Relaxed structures from a DFT study of an S vacancy near the interface of h-BN on monolayer MoS2

They can include metastable forms and reference structures, such as a clean host or a free molecule. Learned potentials proposed many of the starting structures, and made any amorphous part.

A periodic cell (B126Mo26N126S51), relaxed in r2SCAN+rVV10:
329
Lattice="11.4384 0 0 0 19.8119 0 0 0 16.3476" pbc="T T T"
S 1.963 0.676 1.523
S 10.325 1.42 1.506
S 7.223 2.18 1.507
S 4.124 3.015 1.548
S 9.426 4.461 1.522
S 8.54 7.478 1.547
S 10.769 9.741 1.545
S 7.668 10.508 1.524
S 4.592 11.273 1.515
S 1.516 12.031 1.514
S 9.875 12.805 1.511
S 6.797 13.574 1.503
S 3.714 14.342 1.5
S 0.634 15.106 1.5
S 8.997 15.873 1.495
S 5.916 16.643 1.495
S 2.835 17.412 1.5
S 11.198 18.172 1.499
S 8.115 18.934 1.494
S 5.028 19.714 1.502
S 1.134 3.752 1.552
S 6.271 5.236 1.556
S 0.27 6.712 1.565
S 5.418 8.182 1.56
S 2.414 8.919 1.559
Mo 7.235 15.366 3.05
Mo 4.155 16.131 3.05
Mo 9.435 17.657 3.048
Mo 6.353 18.427 3.048
Mo 0.197 0.139 3.06
Mo 8.555 0.901 3.053
Mo 5.468 1.676 3.067
Mo 2.401 2.451 3.102
Mo 10.759 3.194 3.074
Mo 7.657 3.945 3.077
Mo 4.551 4.742 3.146
Mo 9.882 6.216 3.092
Mo 6.766 6.972 3.115
Mo 0.658 8.479 3.118
Mo 8.992 9.256 3.089
Mo 5.902 10.01 3.082
Mo 2.84 10.767 3.078
Mo 11.197 11.541 3.075
Mo 8.111 12.305 3.065
Mo 5.034 13.07 3.058
Mo 1.955 13.832 3.056
Mo 10.313 14.599 3.054
Mo 1.075 16.893 3.052
Mo 3.276 19.191 3.059
Mo 1.568 5.477 3.151
Mo 3.701 7.684 3.152
S 1.955 0.637 4.624
S 10.312 1.402 4.615
S 7.232 2.158 4.617
S 9.425 4.439 4.632
S 8.554 7.484 4.649
S 10.754 9.775 4.644
S 7.667 10.535 4.632
S 4.594 11.298 4.624
S 1.519 12.058 4.622
S 9.871 12.825 4.617
S 6.795 13.589 4.611
S 3.715 14.352 4.608
S 0.634 15.112 4.607
S 8.994 15.878 4.604
S 5.917 16.644 4.602
S 2.836 17.403 4.607
S 11.192 18.163 4.607
S 8.115 18.928 4.603
S 5.037 19.695 4.611
S 4.168 2.938 4.661
S 1.066 3.702 4.665
S 6.335 5.188 4.67
S 3.274 5.965 4.719
S 0.202 6.705 4.677
S 5.452 8.254 4.673
S 2.42 9.005 4.673
B 4.841 0.112 7.944
N 3.751 1.056 7.947
B 8.925 14.735 7.935
N 10.288 15.206 7.923
N 7.835 15.679 7.939
B 10.56 16.622 7.914
N 0.484 17.093 7.93
B 8.108 17.094 7.92
N 9.471 17.566 7.901
N 7.019 18.038 7.929
B 0.756 18.509 7.934
N 4.568 18.509 7.949
N 2.117 18.981 7.942
B 9.743 18.982 7.928
B 7.292 19.453 7.942
N 11.105 19.454 7.94
N 8.654 0.114 7.953
B 2.389 0.585 7.953
N 6.203 0.585 7.953
B 11.377 1.057 7.985
N 1.3 1.529 7.984
B 8.927 1.528 8.007
B 6.476 2 7.989
N 10.288 2 8.031
B 4.024 2.471 7.972
N 7.838 2.471 8.03
B 1.572 2.943 8.011
N 5.386 2.943 7.989
N 2.934 3.415 7.991
B 5.659 4.357 8.007
B 3.206 4.83 7.995
N 7.02 4.829 8.042
B 0.754 5.301 8.046
N 4.569 5.301 7.988
N 2.116 5.773 8.01
B 7.292 6.244 8.027
B 4.841 6.716 7.98
N 8.653 6.715 8.044
B 2.389 7.188 7.988
N 6.203 7.187 7.99
N 3.751 7.66 7.968
B 11.376 7.659 8.013
N 1.3 8.131 7.989
B 8.925 8.13 8.003
B 6.475 8.603 7.981
N 10.287 8.602 7.993
B 4.024 9.076 7.98
N 7.837 9.074 7.978
B 1.573 9.547 7.985
N 5.386 9.547 7.982
N 2.935 10.019 7.994
B 10.56 10.018 7.968
N 0.484 10.49 7.975
B 8.108 10.49 7.968
B 5.657 10.963 8.002
N 9.471 10.961 7.953
B 3.207 11.434 8.021
N 7.019 11.434 7.985
B 0.757 11.905 7.986
N 4.569 11.906 8.034
N 2.118 12.377 8.024
B 9.743 12.377 7.95
B 7.291 12.849 7.984
N 11.106 12.848 7.962
B 4.84 13.321 8.039
N 8.653 13.32 7.951
B 2.391 13.792 8.028
N 6.202 13.793 8.016
N 3.751 14.264 8.05
B 11.378 14.263 7.958
N 1.301 14.735 7.994
B 6.474 15.207 7.985
B 4.023 15.678 8.017
B 1.573 16.15 7.973
N 5.385 16.15 7.995
N 2.934 16.621 7.992
B 5.657 17.565 7.957
B 3.206 18.037 7.959
B 10.56 3.414 8.065
N 0.483 3.886 8.057
B 8.11 3.886 8.058
N 9.47 4.357 8.086
B 9.742 5.772 8.068
N 11.104 6.244 8.056
N 4.84 0.11 11.245
B 8.652 0.11 11.242
B 6.201 0.582 11.248
N 9.742 12.374 11.249
N 7.291 12.846 11.246
B 11.103 12.846 11.247
N 4.84 13.318 11.245
B 8.652 13.318 11.242
N 2.388 13.79 11.242
B 6.201 13.79 11.241
B 3.75 14.261 11.24
N 11.375 14.261 11.237
B 1.299 14.733 11.236
N 8.925 14.733 11.234
N 6.474 15.205 11.233
B 10.286 15.205 11.233
N 4.023 15.677 11.233
B 7.835 15.677 11.232
N 1.571 16.148 11.232
B 5.384 16.148 11.232
B 2.933 16.62 11.233
N 10.559 16.62 11.23
B 0.482 17.092 11.232
N 8.108 17.092 11.229
N 5.657 17.564 11.232
B 9.469 17.564 11.231
N 3.206 18.035 11.235
B 7.018 18.035 11.233
N 0.754 18.507 11.235
B 4.567 18.507 11.237
B 2.116 18.979 11.24
N 9.742 18.979 11.235
N 7.291 19.45 11.239
B 11.104 19.45 11.24
N 2.389 0.582 11.251
B 3.75 1.053 11.255
N 11.376 1.053 11.251
B 1.299 1.525 11.259
N 8.925 1.525 11.253
N 6.473 1.997 11.26
B 10.286 1.997 11.259
N 4.022 2.469 11.27
B 7.835 2.469 11.262
N 1.572 2.94 11.274
B 5.384 2.94 11.271
B 2.933 3.412 11.279
N 10.559 3.412 11.272
B 0.482 3.884 11.279
N 8.107 3.884 11.274
N 5.656 4.355 11.283
B 9.469 4.356 11.277
N 3.205 4.827 11.291
B 7.018 4.827 11.282
N 0.755 5.299 11.29
B 4.567 5.299 11.29
B 2.116 5.771 11.293
N 9.742 5.771 11.285
N 7.29 6.242 11.286
B 11.104 6.242 11.288
N 4.839 6.714 11.293
B 8.652 6.714 11.285
N 2.389 7.186 11.294
B 6.201 7.186 11.288
B 3.75 7.657 11.291
N 11.376 7.658 11.288
B 1.299 8.129 11.288
N 8.925 8.129 11.281
N 6.474 8.601 11.282
B 10.286 8.601 11.28
N 4.023 9.072 11.283
B 7.835 9.073 11.276
N 1.571 9.544 11.279
B 5.384 9.544 11.277
B 2.933 10.016 11.275
N 10.559 10.016 11.271
B 0.482 10.488 11.268
N 8.108 10.488 11.265
N 5.657 10.959 11.264
B 9.469 10.96 11.261
N 3.205 11.431 11.261
B 7.018 11.431 11.258
N 0.754 11.903 11.255
B 4.567 11.903 11.257
B 2.116 12.375 11.253
B 4.837 13.316 14.447
N 3.748 14.258 14.422
B 4.02 15.673 14.445
B 4.837 0.107 14.543
N 8.651 0.109 14.516
B 2.385 0.579 14.544
N 6.2 0.579 14.534
B 11.373 1.052 14.507
N 1.296 1.524 14.526
B 8.923 1.524 14.485
B 6.473 1.995 14.527
N 10.284 1.996 14.47
N 7.834 2.466 14.482
B 1.568 2.938 14.539
B 10.556 3.41 14.474
N 0.479 3.882 14.512
B 8.106 3.881 14.485
N 9.467 4.353 14.461
N 7.017 4.824 14.53
B 9.739 5.767 14.501
B 7.289 6.239 14.548
N 11.1 6.239 14.535
N 8.65 6.711 14.523
B 5.654 10.958 14.53
B 3.204 11.43 14.506
N 7.015 11.43 14.531
B 0.753 11.901 14.523
N 4.565 11.901 14.479
N 2.115 12.372 14.479
B 9.74 12.373 14.545
B 7.287 12.845 14.507
N 11.102 12.844 14.527
N 8.649 13.316 14.53
B 2.387 13.787 14.451
N 6.198 13.787 14.461
B 11.375 14.259 14.512
N 1.298 14.73 14.472
B 8.922 14.731 14.53
B 6.47 15.202 14.477
N 10.285 15.202 14.537
N 7.832 15.674 14.518
B 1.57 16.145 14.488
N 5.381 16.145 14.462
N 2.931 16.616 14.47
B 10.557 16.617 14.542
N 0.481 17.088 14.528
B 8.105 17.089 14.535
B 5.654 17.56 14.504
B 3.203 18.031 14.51
N 7.015 18.032 14.529
B 0.752 18.504 14.533
N 4.564 18.503 14.52
N 2.114 18.976 14.534
B 9.74 18.977 14.534
B 7.289 19.448 14.528
N 11.101 19.449 14.53
N 3.748 1.051 14.56
B 4.02 2.466 14.57
N 5.383 2.938 14.562
N 2.93 3.409 14.577
B 5.655 4.353 14.571
B 3.203 4.824 14.608
B 0.751 5.296 14.553
N 4.565 5.296 14.618
N 2.113 5.768 14.615
B 4.838 6.711 14.619
B 2.386 7.183 14.62
N 6.2 7.183 14.594
N 3.748 7.655 14.631
B 11.373 7.654 14.568
N 1.296 8.127 14.6
B 8.922 8.126 14.555
B 6.472 8.598 14.585
N 10.284 8.598 14.565
B 4.02 9.071 14.596
N 7.833 9.07 14.57
B 1.569 9.543 14.579
N 5.382 9.543 14.581
N 2.931 10.015 14.569
B 10.557 10.014 14.569
N 0.48 10.486 14.561
B 8.105 10.486 14.56
N 9.467 10.957 14.566
N 9.467 17.561 14.554

A periodic cell (B126Mo26N126S51, charge +2), relaxed in r2SCAN+rVV10:
329
Lattice="11.4384 0 0 0 19.8119 0 0 0 16.3476" pbc="T T T"
S 4.259 0.638 1.511
S 1.191 1.42 1.528
S 9.554 2.162 1.515
S 6.46 2.921 1.515
S 8.659 5.202 1.529
S 7.768 8.22 1.548
S 10.002 10.485 1.544
S 6.902 11.259 1.527
S 3.822 12.026 1.52
S 0.75 12.781 1.519
S 9.11 13.554 1.515
S 6.028 14.324 1.508
S 2.946 15.088 1.505
S 11.308 15.852 1.506
S 8.229 16.617 1.504
S 5.146 17.382 1.502
S 2.065 18.152 1.507
S 10.429 18.916 1.508
S 7.348 19.676 1.503
S 3.358 3.756 1.555
S 0.36 4.493 1.558
S 5.505 5.977 1.56
S 10.935 7.452 1.568
S 4.65 8.932 1.563
S 1.645 9.666 1.563
Mo 2.505 0.121 3.065
Mo 10.866 0.885 3.067
Mo 7.784 1.646 3.059
Mo 4.699 2.415 3.068
Mo 1.631 3.197 3.106
Mo 9.989 3.933 3.076
Mo 6.893 4.69 3.076
Mo 3.789 5.48 3.143
Mo 0.79 6.218 3.147
Mo 9.108 6.961 3.091
Mo 5.994 7.714 3.114
Mo 2.933 8.437 3.146
Mo 11.328 9.22 3.117
Mo 8.224 9.999 3.089
Mo 5.135 10.758 3.079
Mo 2.069 11.515 3.075
Mo 10.429 12.285 3.076
Mo 7.343 13.053 3.068
Mo 4.264 13.817 3.06
Mo 1.19 14.578 3.059
Mo 9.547 15.344 3.059
Mo 6.466 16.11 3.055
Mo 3.385 16.873 3.055
Mo 0.306 17.637 3.058
Mo 8.666 18.401 3.055
Mo 5.586 19.168 3.054
S 4.27 0.625 4.613
S 1.184 1.386 4.627
S 9.541 2.148 4.619
S 6.466 2.904 4.619
S 8.655 5.183 4.631
S 7.781 8.224 4.645
S 9.989 10.514 4.642
S 6.896 11.281 4.629
S 3.825 12.046 4.621
S 0.756 12.803 4.62
S 9.107 13.57 4.618
S 6.023 14.335 4.613
S 2.948 15.095 4.611
S 11.309 15.854 4.61
S 8.227 16.621 4.608
S 5.147 17.384 4.606
S 2.067 18.143 4.611
S 10.423 18.907 4.611
S 7.346 19.671 4.608
S 3.404 3.683 4.665
S 0.293 4.45 4.669
S 5.568 5.93 4.67
S 2.504 6.71 4.709
S 10.868 7.444 4.677
S 4.681 9.001 4.671
S 1.652 9.751 4.672
N 8.055 2.258 7.943
B 8.328 3.673 7.945
N 7.238 4.617 7.947
N 2.336 12.163 7.946
B 2.609 13.579 7.924
N 3.971 14.05 7.92
N 1.519 14.522 7.914
B 4.243 15.466 7.921
B 1.792 15.938 7.922
N 5.605 15.937 7.927
N 3.154 16.41 7.923
B 10.779 16.409 7.935
N 0.703 16.882 7.936
B 8.328 16.881 7.932
B 5.877 17.353 7.939
N 9.69 17.353 7.927
N 7.238 17.825 7.928
B 9.963 18.768 7.945
B 7.511 19.24 7.942
N 8.873 19.712 7.939
B 2.609 0.371 8.04
N 6.421 0.372 7.969
B 0.159 0.842 8.007
N 3.97 0.843 8.044
B 9.146 1.315 7.952
B 6.693 1.786 7.971
N 10.508 1.786 7.979
B 4.242 2.257 8.041
N 5.603 2.729 8.002
B 10.78 3.201 7.986
N 0.703 3.672 8.023
B 5.876 4.144 7.984
N 9.69 4.144 7.951
B 3.425 4.615 8.03
B 0.975 5.087 8.011
N 4.786 5.088 8.002
N 2.336 5.559 8.02
B 9.962 5.56 7.967
B 7.511 6.032 7.966
N 11.324 6.032 7.985
B 5.06 6.503 7.994
N 8.873 6.504 7.969
B 2.608 6.975 8.001
N 6.422 6.976 7.987
B 0.157 7.448 8
N 3.97 7.447 7.995
N 1.519 7.919 7.995
B 9.145 7.92 8.012
B 6.695 8.391 8.018
N 10.507 8.391 8.019
B 4.244 8.862 7.998
N 8.056 8.863 8.039
B 1.791 9.334 7.993
N 5.606 9.334 8.02
N 3.154 9.805 7.983
B 10.778 9.807 8.033
N 0.701 10.278 8.005
B 5.878 10.749 8.025
B 3.426 11.22 7.97
B 0.974 11.693 7.982
N 4.789 11.691 7.984
B 9.961 12.164 8.034
B 7.511 12.635 8.031
N 11.322 12.636 7.992
B 5.061 13.107 7.964
N 8.872 13.107 8.028
N 6.422 13.578 7.987
B 0.157 14.05 7.952
B 9.144 14.522 7.979
B 6.694 14.993 7.956
N 10.506 14.994 7.951
N 8.055 15.465 7.954
B 3.426 17.825 7.966
B 0.976 18.297 7.973
N 4.787 18.297 7.97
N 2.337 18.768 8.001
N 11.325 19.24 7.978
B 5.059 19.712 7.997
N 1.52 1.314 8.053
B 1.792 2.728 8.052
N 3.153 3.2 8.059
B 8.328 10.278 8.061
N 9.689 10.75 8.062
N 7.239 11.22 8.058
N 2.651 0.321 11.248
B 6.464 0.321 11.245
N 5.102 13.057 11.25
B 8.915 13.057 11.249
N 2.651 13.529 11.249
B 6.464 13.529 11.246
N 0.2 14.001 11.244
B 4.013 14 11.244
B 1.562 14.472 11.242
N 9.187 14.473 11.239
N 6.736 14.944 11.237
B 10.549 14.944 11.239
N 4.285 15.415 11.236
B 8.098 15.416 11.235
N 1.834 15.887 11.235
B 5.647 15.887 11.234
B 3.196 16.359 11.235
N 10.821 16.359 11.234
B 0.745 16.831 11.235
N 8.37 16.831 11.232
N 5.919 17.302 11.232
B 9.732 17.302 11.234
N 3.468 17.774 11.235
B 7.281 17.774 11.233
N 1.017 18.246 11.236
B 4.83 18.246 11.236
B 2.379 18.717 11.239
N 10.004 18.718 11.237
N 7.553 19.189 11.238
B 11.366 19.189 11.241
N 5.102 19.661 11.242
B 8.915 19.661 11.242
N 0.2 0.792 11.252
B 4.013 0.792 11.251
B 1.562 1.264 11.257
N 9.187 1.264 11.251
N 6.736 1.736 11.255
B 10.549 1.736 11.258
N 4.285 2.208 11.265
B 8.098 2.208 11.259
N 1.834 2.68 11.271
B 5.647 2.679 11.266
B 3.196 3.151 11.276
N 10.821 3.151 11.272
B 0.745 3.623 11.279
N 8.37 3.623 11.272
N 5.919 4.095 11.277
B 9.732 4.094 11.277
N 3.468 4.566 11.29
B 7.281 4.566 11.278
N 1.017 5.038 11.293
B 4.83 5.038 11.288
B 2.379 5.51 11.296
N 10.004 5.51 11.287
N 7.553 5.981 11.285
B 11.366 5.981 11.293
N 5.102 6.453 11.295
B 8.915 6.453 11.287
N 2.651 6.925 11.302
B 6.464 6.925 11.289
N 0.2 7.396 11.296
B 4.013 7.397 11.297
B 1.562 7.868 11.297
N 9.187 7.868 11.287
N 6.736 8.34 11.285
B 10.549 8.34 11.288
N 4.285 8.812 11.291
B 8.098 8.812 11.281
N 1.834 9.283 11.29
B 5.647 9.283 11.283
B 3.196 9.755 11.285
N 10.821 9.755 11.28
B 0.745 10.227 11.279
N 8.37 10.227 11.272
N 5.919 10.698 11.272
B 9.732 10.698 11.27
N 3.468 11.17 11.27
B 7.281 11.17 11.265
N 1.017 11.642 11.265
B 4.83 11.642 11.264
B 2.378 12.114 11.261
N 10.004 12.114 11.258
N 7.553 12.585 11.252
B 11.366 12.585 11.256
B 2.612 0.372 14.454
N 6.424 0.372 14.511
B 0.162 0.843 14.492
N 3.974 0.844 14.454
N 1.523 1.315 14.461
B 9.149 1.314 14.546
B 6.696 1.786 14.532
N 10.511 1.786 14.531
B 4.246 2.258 14.488
B 1.795 2.729 14.503
N 5.607 2.73 14.523
N 3.156 3.202 14.509
N 8.06 8.863 14.521
B 10.782 9.807 14.532
B 8.332 10.278 14.481
B 5.882 10.749 14.515
N 9.693 10.749 14.477
N 7.243 11.22 14.466
B 0.977 11.694 14.548
N 4.792 11.692 14.535
B 9.965 12.164 14.477
B 7.515 12.635 14.467
N 11.326 12.636 14.513
B 5.064 13.107 14.528
N 8.876 13.107 14.46
N 6.426 13.578 14.495
B 0.16 14.051 14.531
B 9.148 14.522 14.495
B 6.697 14.994 14.513
N 10.509 14.994 14.52
B 4.247 15.467 14.548
N 8.059 15.465 14.512
B 1.795 15.939 14.546
N 5.608 15.938 14.535
N 3.157 16.411 14.543
B 10.783 16.41 14.53
N 0.706 16.882 14.53
B 8.331 16.881 14.531
B 5.88 17.354 14.524
N 9.693 17.353 14.535
B 3.429 17.826 14.501
N 7.242 17.825 14.535
B 0.979 18.297 14.498
N 4.791 18.298 14.497
N 2.341 18.769 14.47
B 9.966 18.768 14.526
B 7.514 19.24 14.53
N 11.328 19.24 14.499
B 5.063 19.713 14.482
N 8.876 19.712 14.538
N 8.059 2.258 14.568
B 10.783 3.2 14.559
N 0.706 3.672 14.553
B 8.331 3.673 14.59
B 5.88 4.144 14.569
N 9.694 4.144 14.598
B 3.429 4.616 14.57
N 7.242 4.617 14.601
B 0.978 5.088 14.593
N 4.79 5.088 14.587
N 2.34 5.559 14.614
B 9.966 5.56 14.602
B 7.514 6.032 14.599
N 11.327 6.032 14.608
B 5.063 6.504 14.604
N 8.877 6.505 14.598
B 2.612 6.976 14.626
N 6.426 6.976 14.595
B 0.161 7.448 14.601
N 3.974 7.447 14.622
N 1.523 7.919 14.623
B 9.149 7.92 14.559
B 6.699 8.391 14.556
N 10.51 8.392 14.564
B 4.247 8.863 14.595
B 1.795 9.335 14.598
N 5.609 9.334 14.556
N 3.158 9.806 14.598
N 0.705 10.278 14.562
B 3.43 11.222 14.569
N 2.34 12.165 14.572
B 2.612 13.58 14.567
N 3.975 14.051 14.562
N 1.522 14.523 14.563

A periodic cell (B126Mo26N126S51, charge +2), relaxed in r2SCAN+rVV10:
329
Lattice="11.4384 0 0 0 19.8119 0 0 0 16.3476" pbc="T T T"
S 1.874 0.401 1.522
S 10.237 1.142 1.508
S 7.137 1.904 1.51
S 4.037 2.738 1.547
S 9.34 4.186 1.523
S 8.449 7.211 1.544
S 10.682 9.475 1.542
S 7.584 10.245 1.526
S 4.505 11.008 1.519
S 1.427 11.766 1.519
S 9.788 12.537 1.516
S 6.71 13.305 1.508
S 3.626 14.071 1.505
S 0.546 14.836 1.506
S 8.91 15.6 1.503
S 5.829 16.368 1.501
S 2.746 17.139 1.505
S 11.11 17.9 1.505
S 8.03 18.66 1.499
S 4.941 19.436 1.507
S 1.043 3.475 1.55
S 6.185 4.962 1.554
S 0.178 6.441 1.563
S 5.331 7.918 1.559
S 2.326 8.654 1.558
Mo 8.465 0.629 3.053
Mo 5.379 1.4 3.062
Mo 2.312 2.18 3.098
Mo 10.671 2.916 3.068
Mo 7.571 3.674 3.069
Mo 4.467 4.464 3.135
Mo 1.471 5.202 3.14
Mo 9.789 5.948 3.085
Mo 6.674 6.7 3.109
Mo 3.614 7.423 3.141
Mo 0.571 8.207 3.113
Mo 8.905 8.986 3.087
Mo 5.817 9.742 3.077
Mo 2.75 10.499 3.074
Mo 11.109 11.27 3.075
Mo 8.024 12.036 3.068
Mo 4.946 12.799 3.06
Mo 1.868 13.562 3.059
Mo 10.226 14.329 3.059
Mo 7.147 15.095 3.055
Mo 4.067 15.86 3.054
Mo 0.986 16.623 3.057
Mo 9.347 17.386 3.053
Mo 6.268 18.154 3.052
Mo 3.187 18.92 3.062
Mo 0.11 19.68 3.062
S 1.867 0.371 4.622
S 10.223 1.131 4.612
S 7.144 1.888 4.612
S 9.336 4.166 4.623
S 8.462 7.211 4.641
S 10.67 9.501 4.639
S 7.579 10.264 4.628
S 4.507 11.027 4.621
S 1.434 11.786 4.62
S 9.786 12.552 4.618
S 6.706 13.316 4.613
S 3.628 14.079 4.61
S 0.548 14.84 4.61
S 8.908 15.606 4.607
S 5.83 16.373 4.605
S 2.748 17.133 4.609
S 11.104 17.894 4.609
S 8.029 18.659 4.605
S 4.951 19.426 4.609
S 4.082 2.667 4.657
S 0.976 3.43 4.66
S 6.245 4.914 4.663
S 3.184 5.693 4.703
S 0.112 6.431 4.671
S 5.361 7.985 4.668
S 2.333 8.736 4.669
N 8.665 0.214 7.92
N 6.214 0.685 7.945
N 5.398 9.647 7.949
B 9.755 12.478 7.942
N 11.117 12.949 7.948
N 8.665 13.422 7.942
B 8.937 14.837 7.941
N 10.3 15.308 7.932
B 10.573 16.723 7.927
N 0.496 17.194 7.949
B 8.12 17.195 7.934
N 9.482 17.667 7.905
N 7.03 18.138 7.945
B 0.768 18.61 7.942
B 9.755 19.082 7.912
B 7.303 19.554 7.934
N 11.117 19.554 7.918
B 4.852 0.213 7.959
B 2.401 0.685 7.957
N 3.763 1.157 7.954
B 11.389 1.158 7.953
N 1.312 1.629 7.963
B 8.938 1.63 7.964
B 6.487 2.101 7.968
N 10.3 2.102 7.982
B 4.036 2.572 7.968
N 7.849 2.573 7.99
B 1.584 3.045 7.996
N 5.398 3.044 7.977
N 2.946 3.516 7.985
B 10.572 3.516 8.035
N 0.495 3.988 8.039
B 8.122 3.987 8.036
B 5.671 4.459 8.003
B 3.218 4.931 7.999
N 7.032 4.93 8.036
N 4.581 5.402 7.993
N 2.128 5.874 8.02
B 7.304 6.345 8.038
B 4.853 6.817 7.985
B 2.401 7.289 7.994
N 6.215 7.288 7.999
N 3.763 7.76 7.962
B 11.388 7.76 8.035
N 1.311 8.232 7.997
B 8.938 8.231 8.028
B 6.487 8.703 7.978
N 10.299 8.703 8.02
B 4.036 9.176 7.953
N 7.849 9.175 7.987
B 1.584 9.647 7.969
N 2.946 10.12 7.951
B 10.571 10.118 7.976
N 0.495 10.591 7.96
B 8.12 10.59 7.962
B 5.67 11.063 7.961
N 9.482 11.062 7.951
B 3.219 11.535 7.972
N 7.031 11.535 7.956
B 0.768 12.006 7.962
N 4.581 12.007 7.98
N 2.13 12.478 7.982
B 7.303 12.95 7.965
B 4.853 13.422 8.01
B 2.402 13.894 8.009
N 6.214 13.894 7.999
N 3.764 14.365 8.037
B 11.39 14.365 7.957
N 1.313 14.836 7.994
B 6.486 15.309 7.995
B 4.036 15.78 8.034
N 7.847 15.78 7.955
B 1.585 16.251 7.993
N 5.397 16.252 8.021
N 2.946 16.723 8.023
B 5.669 17.666 7.986
B 3.218 18.137 7.993
N 4.58 18.61 7.985
N 2.129 19.081 7.961
N 9.483 4.459 8.068
B 0.767 5.403 8.05
B 9.755 5.874 8.078
N 11.116 6.346 8.074
N 8.665 6.817 8.064
N 4.893 0.159 11.249
B 8.706 0.159 11.245
N 9.795 12.423 11.248
N 7.344 12.895 11.244
B 11.156 12.895 11.246
N 4.893 13.367 11.243
B 8.705 13.367 11.242
N 2.441 13.838 11.242
B 6.254 13.838 11.24
B 3.803 14.31 11.24
N 11.429 14.31 11.238
B 1.352 14.782 11.238
N 8.978 14.782 11.235
N 6.527 15.254 11.235
B 10.339 15.253 11.235
N 4.076 15.725 11.235
B 7.888 15.725 11.234
N 1.624 16.197 11.235
B 5.437 16.197 11.235
B 2.986 16.669 11.236
N 10.612 16.669 11.233
B 0.535 17.14 11.235
N 8.161 17.141 11.233
N 5.71 17.613 11.236
B 9.523 17.612 11.235
N 3.259 18.084 11.239
B 7.072 18.084 11.236
N 0.807 18.556 11.24
B 4.62 18.556 11.241
B 2.169 19.027 11.244
N 9.795 19.027 11.239
N 7.344 19.499 11.243
B 11.157 19.499 11.244
N 2.442 0.631 11.255
B 6.254 0.631 11.251
B 3.803 1.102 11.259
N 11.429 1.102 11.255
B 1.352 1.574 11.262
N 8.978 1.574 11.255
N 6.527 2.046 11.262
B 10.34 2.046 11.261
N 4.076 2.518 11.273
B 7.888 2.517 11.264
N 1.625 2.989 11.276
B 5.437 2.989 11.273
B 2.986 3.461 11.281
N 10.612 3.461 11.273
B 0.535 3.933 11.28
N 8.161 3.933 11.274
N 5.709 4.404 11.283
B 9.523 4.404 11.277
N 3.259 4.876 11.292
B 7.071 4.876 11.28
N 0.808 5.348 11.289
B 4.62 5.348 11.29
B 2.169 5.819 11.292
N 9.795 5.82 11.282
N 7.344 6.291 11.283
B 11.157 6.291 11.286
N 4.893 6.763 11.291
B 8.706 6.763 11.281
N 2.442 7.235 11.293
B 6.254 7.234 11.284
B 3.803 7.706 11.289
N 11.429 7.707 11.285
B 1.352 8.178 11.285
N 8.978 8.178 11.277
N 6.527 8.65 11.277
B 10.34 8.65 11.276
N 4.076 9.121 11.279
B 7.889 9.121 11.272
N 1.625 9.593 11.276
B 5.437 9.593 11.272
B 2.986 10.065 11.271
N 10.612 10.065 11.267
B 0.535 10.537 11.266
N 8.161 10.537 11.261
N 5.71 11.008 11.26
B 9.523 11.008 11.258
N 3.259 11.48 11.259
B 7.072 11.48 11.255
N 0.807 11.952 11.254
B 4.62 11.952 11.254
B 2.169 12.423 11.251
N 3.764 14.358 14.438
B 4.036 15.773 14.434
N 5.397 16.245 14.443
N 2.947 16.716 14.446
B 4.853 0.205 14.54
B 11.389 1.15 14.548
B 8.938 1.622 14.534
N 10.3 2.094 14.524
N 7.849 2.566 14.526
B 10.572 3.509 14.504
N 0.495 3.981 14.531
B 8.122 3.98 14.505
N 9.483 4.452 14.475
N 7.032 4.923 14.533
B 0.767 5.396 14.548
B 9.755 5.867 14.485
B 7.305 6.338 14.53
N 11.116 6.339 14.513
N 8.666 6.81 14.493
B 11.388 7.754 14.54
B 8.938 8.225 14.519
N 10.299 8.696 14.527
N 7.849 9.168 14.548
B 3.219 11.529 14.546
B 0.768 12 14.542
N 4.581 12.001 14.527
N 2.13 12.472 14.518
B 9.755 12.472 14.549
B 7.303 12.944 14.523
N 11.117 12.943 14.54
B 4.853 13.415 14.476
N 8.665 13.415 14.538
B 2.403 13.886 14.472
N 6.214 13.887 14.478
B 11.39 14.358 14.517
N 1.313 14.829 14.476
B 8.938 14.83 14.528
B 6.486 15.302 14.472
N 10.3 15.301 14.533
N 7.848 15.773 14.509
B 1.585 16.244 14.476
B 10.573 16.716 14.537
N 0.496 17.187 14.519
B 8.12 17.188 14.529
B 5.669 17.659 14.482
B 3.219 18.13 14.486
N 7.03 18.131 14.522
B 0.768 18.602 14.536
N 4.58 18.602 14.495
N 2.13 19.074 14.527
B 7.303 19.546 14.544
N 8.666 0.207 14.559
B 2.401 0.677 14.553
N 6.214 0.678 14.552
N 3.763 1.149 14.568
N 1.312 1.622 14.558
B 6.488 2.093 14.554
B 4.036 2.564 14.583
B 1.584 3.037 14.56
N 5.398 3.037 14.581
N 2.946 3.508 14.591
B 5.671 4.452 14.576
B 3.219 4.923 14.608
N 4.581 5.395 14.614
N 2.128 5.867 14.608
B 4.853 6.81 14.607
B 2.401 7.282 14.608
N 6.216 7.281 14.577
N 3.763 7.754 14.623
N 1.311 8.225 14.586
B 6.488 8.697 14.574
B 4.036 9.17 14.607
B 1.584 9.641 14.584
N 5.398 9.641 14.597
N 2.946 10.114 14.597
B 10.572 10.112 14.552
N 0.495 10.584 14.566
B 8.121 10.584 14.554
B 5.67 11.057 14.559
N 9.482 11.056 14.557
N 7.032 11.528 14.551
N 9.482 17.659 14.559
B 9.755 19.075 14.562
N 11.117 19.546 14.563
